Relaxed structures: Cmcm KCuO2(010) on Fm-3m GeTe(100)

3 cells of KCuO2(010) on 4 of GeTe(100), with [100] along [011]; the film is strained by +3.7% and −2.3% in the plane and −0.4% along its normal. The learned potential PET-MAD placed the film on the substrate, for up to three pairs of terminations. DFT then relaxed up to 6 Å on each side of the interface, with the rest of the substrate held and the rest of the film rigid, and the same atoms of each slab alone.

The strained slab of Cmcm KCuO2(010) alone (24 Cu, 24 K and 48 O atoms), relaxed in r2SCAN+rVV10:
96
Lattice="4.2036 0 0 0 16.8142 0 0 0 35.84" pbc="T T F"
K 0.904 0.67 7.122
K 0.898 6.275 7.12
K 0.903 11.879 7.122
O 3.002 2.034 8.089
O 2.997 4.906 8.088
O 2.997 7.639 8.089
O 3.001 10.511 8.089
O 3.003 13.244 8.089
O 3.002 16.115 8.089
Cu 3.008 3.471 9.236
Cu 3.007 9.075 9.237
Cu 3.01 14.679 9.237
Cu 3.008 0.668 9.322
Cu 3.004 6.272 9.322
Cu 3.007 11.877 9.322
O 3.014 2.103 10.47
O 3.014 4.836 10.471
O 3.012 7.708 10.47
O 3.013 10.441 10.471
O 3.015 13.313 10.471
O 3.015 16.045 10.471
K 0.913 3.47 11.608
K 0.911 9.076 11.608
K 0.914 14.681 11.609
K 3.016 0.666 12.693
K 3.016 6.271 12.693
K 3.016 11.876 12.693
O 0.914 2.043 13.832
O 0.915 4.896 13.834
O 0.914 7.647 13.832
O 0.915 10.5 13.834
O 0.914 13.252 13.832
O 0.915 16.105 13.834
Cu 0.914 3.468 15.004
Cu 0.914 9.073 15.004
Cu 0.914 14.678 15.004
Cu 0.915 0.668 15.063
Cu 0.915 6.272 15.063
Cu 0.915 11.877 15.063
O 0.914 2.093 16.235
O 0.914 4.845 16.232
O 0.914 7.698 16.235
O 0.914 10.45 16.232
O 0.914 13.303 16.235
O 0.914 16.055 16.232
K 3.016 3.469 17.373
K 3.016 9.073 17.373
K 3.016 14.678 17.373
K 0.914 0.666 18.466
K 0.914 6.271 18.466
K 0.914 11.876 18.466
O 3.016 2.043 19.605
O 3.017 4.896 19.607
O 3.016 7.647 19.605
O 3.017 10.5 19.607
O 3.016 13.252 19.605
O 3.017 16.105 19.607
Cu 3.016 0.668 20.836
Cu 3.016 3.468 20.776
Cu 3.016 6.272 20.836
Cu 3.016 9.073 20.776
Cu 3.016 11.877 20.836
Cu 3.016 14.678 20.776
O 3.015 2.093 22.008
O 3.016 4.845 22.005
O 3.015 7.698 22.008
O 3.016 10.45 22.005
O 3.015 13.303 22.008
O 3.016 16.055 22.005
K 0.914 3.469 23.146
K 0.914 9.073 23.146
K 0.914 14.678 23.146
K 3.021 0.664 24.232
K 3.021 6.269 24.232
K 3.021 11.874 24.232
O 0.914 2.032 25.369
O 0.914 4.904 25.369
O 0.914 7.637 25.369
O 0.914 10.509 25.369
O 0.914 13.242 25.369
O 0.914 16.114 25.369
Cu 0.916 3.469 26.517
Cu 0.916 9.074 26.517
Cu 0.916 14.678 26.517
Cu 0.916 0.667 26.602
Cu 0.916 6.271 26.602
Cu 0.916 11.876 26.602
O 0.917 2.103 27.75
O 0.917 4.835 27.75
O 0.917 7.708 27.75
O 0.917 10.44 27.75
O 0.917 13.313 27.75
O 0.917 16.045 27.75
K 3.019 3.47 28.72
K 3.019 9.075 28.72
K 3.019 14.68 28.72
